Relaxed surfaces of ThCu2Zn3 (P6/mmm)

Miller indices refer to the conventional cell with roughly a = 5.2 Å, c = 4.2 Å. A slab's termination, or an adsorbate's site, needn't be the most stable one. Unless it was free, the lattice is the bulk crystal's, which may come from another functional.

A (0001) slab (4 Cu, 2 Th and 6 Zn atoms), relaxed in RPBE with the first 6 atoms held:
12
Lattice="5.2988 0 0 -2.6494 4.5889 0 0 0 22.0454" pbc="T T F"
Cu 2.649 1.53 6.554
Cu 0 3.059 6.554
Th 0 0 6.776
Zn 2.649 0 8.702
Zn -1.325 2.294 8.702
Zn 1.325 2.294 8.702
Th 0 0 10.769
Cu 2.649 1.53 10.847
Cu 0 3.059 10.847
Zn 2.649 0 12.971
Zn -1.325 2.294 12.971
Zn 1.325 2.294 12.971

A (0001) slab with N added as an adsorbate (4 Cu, 1 N, 2 Th and 6 Zn atoms), relaxed in RPBE with the first 6 atoms held:
13
Lattice="5.2988 0 0 -2.6494 4.5889 0 0 0 22.0454" pbc="T T F"
Zn 2.649 0 6.554
Zn -1.325 2.294 6.554
Zn 1.325 2.294 6.554
Th 0 0 8.702
Cu 2.649 1.53 8.702
Cu 0 3.059 8.702
Zn -1.323 2.292 10.741
Zn 1.333 2.28 10.863
Zn 0.008 4.574 10.863
Cu 2.557 1.485 12.947
Cu 0.085 3.117 12.947
Th -0.038 0.065 13.153
N -1.057 1.831 13.832

A (0001) slab (4 Cu, 2 Th and 6 Zn atoms), relaxed in RPBE with the first 6 atoms held:
12
Lattice="5.2988 0 0 -2.6494 4.5889 0 0 0 22.0454" pbc="T T F"
Zn 2.649 0 6.554
Zn -1.325 2.294 6.554
Zn 1.325 2.294 6.554
Th 0 0 8.702
Cu 2.649 1.53 8.702
Cu 0 3.059 8.702
Zn 2.649 0.001 10.827
Zn -1.325 2.294 10.823
Zn 1.324 2.296 10.827
Th -0.001 0.002 12.792
Cu 2.653 1.539 12.967
Cu -0.01 3.061 12.967
